Relaxed point defects in Zr5BN4 (I4/m)

Each is one defect in a periodic cell, named by the atoms that it adds and removes. Nearby atoms may have rearranged, and its site needn't be the most stable one. Unless it was free, the lattice is the bulk crystal's, which may come from another functional.

Ru in place of one Zr atom (B8N32RuZr39), relaxed in r2SCAN:
80
Lattice="-7.3602 7.3602 0 7.3602 0 9.2579 14.7204 14.7204 18.5157" pbc="T T T"
Ru 0 0 0
B -3.68 3.68 0
N -1.461 4.424 2.318
Zr -5.147 8.088 2.279
Zr 1.462 2.938 4.623
B 3.68 3.68 4.629
N 0.751 5.14 4.647
N -2.22 6.609 4.647
Zr -2.938 8.823 4.635
Zr 0 7.36 4.674
N -1.461 11.784 6.939
N 4.447 1.458 6.951
Zr 3.68 3.68 6.95
Zr 0.728 5.147 6.979
N 2.913 5.902 6.951
B 0 7.36 6.995
Zr 2.214 8.088 6.979
Zr -0.728 9.574 6.979
N 6.596 2.214 9.258
Zr 5.893 4.476 9.258
Zr 2.912 5.897 9.258
N 5.123 6.605 9.258
Zr 7.36 7.36 9.258
N 2.214 8.125 9.258
Zr 4.476 8.827 9.258
Zr 1.464 10.272 9.258
B 3.68 11.04 9.258
N 0.755 12.484 9.258
N 8.818 2.913 11.565
Zr 8.084 5.141 11.578
Zr 5.141 6.637 11.578
B 7.36 7.36 11.599
N 4.424 8.821 11.576
Zr 6.637 9.579 11.578
Zr 3.68 11.04 11.566
N 5.902 11.807 11.565
N 2.937 13.26 11.576
Zr 2.219 15.444 11.578
Zr 10.298 5.898 13.893
N 9.581 8.111 13.904
N 6.609 9.581 13.904
Zr 8.823 10.298 13.893
B 11.04 11.04 13.887
Zr 5.898 11.783 13.881
N 8.111 12.5 13.869
N 5.14 13.969 13.869
Zr 4.422 16.183 13.881
Zr 12.502 6.637 16.196
N 11.784 8.821 16.197
N 8.818 10.274 16.209
Zr 11.04 11.04 16.208
Zr 8.084 12.502 16.196
N 10.297 13.26 16.197
B 7.36 14.72 16.175
Zr 9.579 15.444 16.196
Zr 6.637 16.939 16.196
N 5.902 19.167 16.209
N 13.965 9.597 18.516
Zr 13.257 11.808 18.516
Zr 10.244 13.253 18.516
N 12.506 13.956 18.516
N 9.597 15.476 18.516
Zr 11.808 16.184 18.516
Zr 8.827 17.604 18.516
N 8.125 19.866 18.516
N 16.181 10.297 20.834
Zr 15.448 12.507 20.794
Zr 12.507 13.993 20.794
B 14.72 14.72 20.779
N 11.807 16.179 20.823
Zr 13.993 16.934 20.794
Zr 11.04 18.401 20.824
N 10.274 20.622 20.823
Zr 17.658 13.258 23.139
Zr 14.72 14.72 23.1
N 16.941 15.472 23.127
N 13.969 16.941 23.127
Zr 13.258 19.143 23.151
Zr 19.867 13.993 25.495
N 16.181 17.657 25.455

Ru in place of one B atom (B7N32RuZr40), relaxed in r2SCAN:
80
Lattice="-7.3602 7.3602 0 7.3602 0 9.2579 14.7204 14.7204 18.5157" pbc="T T T"
N -1.455 4.447 2.314
Zr -5.023 8.139 2.314
Zr 1.465 2.943 4.627
B 3.68 3.68 4.631
N 0.743 5.147 4.621
N -2.213 6.617 4.621
Zr -2.945 8.828 4.647
N 4.435 1.46 6.941
Zr 3.68 3.68 6.943
Zr 0.745 5.13 6.923
N 2.926 5.9 6.941
B 0 7.36 6.911
Zr 2.23 8.105 6.923
Zr -0.745 9.59 6.923
N -1.46 11.795 6.946
Zr 0 7.36 9.125
N 6.603 2.235 9.227
Zr 5.892 4.415 9.24
N 2.235 8.117 9.227
Zr 4.415 8.828 9.24
B 3.68 3.68 9.256
Zr 2.943 5.895 9.26
N 5.147 6.617 9.266
Zr 7.36 7.36 9.272
Zr 1.465 10.304 9.26
N 0.743 12.507 9.266
N 8.821 2.947 11.572
Zr 8.117 5.15 11.572
Zr 5.15 6.603 11.572
B 7.36 7.36 11.572
N 4.447 8.815 11.572
Zr 6.603 9.571 11.572
Zr 3.68 11.04 11.572
N 5.9 11.773 11.572
N 2.913 13.266 11.572
Zr 2.211 15.478 11.572
Zr 10.305 5.892 13.905
Zr 7.36 7.36 13.873
N 9.574 8.103 13.878
N 6.617 9.574 13.878
Zr 8.828 10.305 13.905
B 11.04 11.04 13.889
Zr 5.895 11.777 13.885
N 8.117 12.486 13.917
N 5.125 13.964 13.917
Zr 4.417 16.185 13.885
Zr 7.36 14.72 14.02
Zr 12.49 6.615 16.221
N 11.795 8.82 16.204
N 8.82 10.286 16.199
Zr 11.04 11.04 16.201
Zr 8.105 12.49 16.221
N 10.286 13.26 16.204
B 7.36 14.72 16.233
Zr 9.59 15.466 16.221
Zr 6.615 16.95 16.221
N 5.9 19.155 16.199
N 13.978 9.574 18.524
B 11.04 11.04 18.514
Zr 13.255 11.777 18.518
Zr 10.305 13.252 18.498
N 12.486 13.964 18.485
N 9.574 15.463 18.524
Zr 11.777 16.185 18.518
Zr 8.828 17.665 18.498
N 8.117 19.846 18.485
N 16.175 10.273 20.83
Zr 15.499 12.383 20.83
Zr 12.383 13.942 20.83
Ru 14.72 14.72 20.83
N 11.773 16.181 20.83
Zr 13.942 17.058 20.83
Zr 11.04 18.401 20.83
N 10.308 20.62 20.83
Zr 17.664 13.255 23.142
N 16.955 15.477 23.175
N 13.964 16.955 23.175
Zr 13.252 19.136 23.163
Zr 19.851 13.975 25.439
N 16.18 17.646 25.462

Ru in place of one N atom (B8N31RuZr40), relaxed in r2SCAN:
80
Lattice="-7.3602 7.3602 0 7.3602 0 9.2579 14.7204 14.7204 18.5157" pbc="T T T"
Zr -5.139 8.085 2.333
N -1.497 4.424 2.356
B 3.679 3.677 4.627
N -2.218 6.61 4.631
Zr -2.944 8.828 4.627
Zr 1.473 2.918 4.652
N 0.752 5.136 4.676
N 4.435 1.461 6.934
Zr 3.672 3.673 6.933
Zr 0.733 5.146 6.949
N 2.929 5.892 6.948
B 0.01 7.359 6.943
Zr 2.221 8.085 6.927
Zr -0.724 9.587 6.949
N -1.497 11.784 6.905
N 6.587 2.186 9.259
Zr 5.81 4.39 9.259
Zr 2.931 5.9 9.259
N 5.092 6.629 9.259
N 2.238 8.081 9.259
Zr 4.398 8.836 9.259
Zr 1.475 10.161 9.259
Ru 0.791 12.548 9.259
N 8.84 2.889 11.625
Zr 5.144 6.63 11.568
B 7.357 7.373 11.591
N 4.431 8.822 11.581
Zr 6.628 9.586 11.592
Zr 3.674 11.043 11.567
N 5.899 11.797 11.571
N 2.982 13.276 11.622
Zr 2.219 15.441 11.563
Zr 8.106 5.114 11.725
N 8.113 12.496 13.843
Zr 10.32 5.904 13.897
Zr 7.351 7.377 13.889
N 9.594 8.112 13.888
N 6.6 9.581 13.889
Zr 8.833 10.278 13.866
B 11.039 11.037 13.891
Zr 5.892 11.761 13.876
N 5.142 13.97 13.887
Zr 4.417 16.188 13.891
Zr 8.106 12.474 16.051
Zr 12.504 6.63 16.208
N 11.791 8.822 16.195
N 8.839 10.249 16.15
Zr 11.034 11.043 16.209
N 10.343 13.276 16.154
B 7.357 14.734 16.185
Zr 9.579 15.441 16.213
Zr 6.628 16.946 16.184
N 5.899 19.157 16.205
Zr 14.649 7.526 18.517
N 13.959 9.619 18.517
B 11.057 11.047 18.517
Zr 13.266 11.769 18.517
Zr 10.47 13.346 18.517
N 12.556 13.988 18.517
Zr 14.718 14.709 18.517
N 9.601 15.535 18.517
Zr 11.788 16.198 18.517
Zr 8.825 17.67 18.517
B 11.029 18.404 18.517
N 8.112 19.86 18.517
N 16.18 10.294 20.829
Zr 15.454 12.506 20.827
B 14.73 14.719 20.833
N 11.795 16.182 20.842
Zr 13.996 16.948 20.827
Zr 11.032 18.393 20.842
N 10.289 20.612 20.828
Zr 12.517 14.004 20.856
Zr 17.68 13.265 23.137
Zr 14.711 14.737 23.145
N 16.954 15.473 23.145
N 13.961 16.941 23.145
Zr 13.252 19.121 23.158
Zr 19.877 14.004 25.436
N 16.18 17.654 25.463
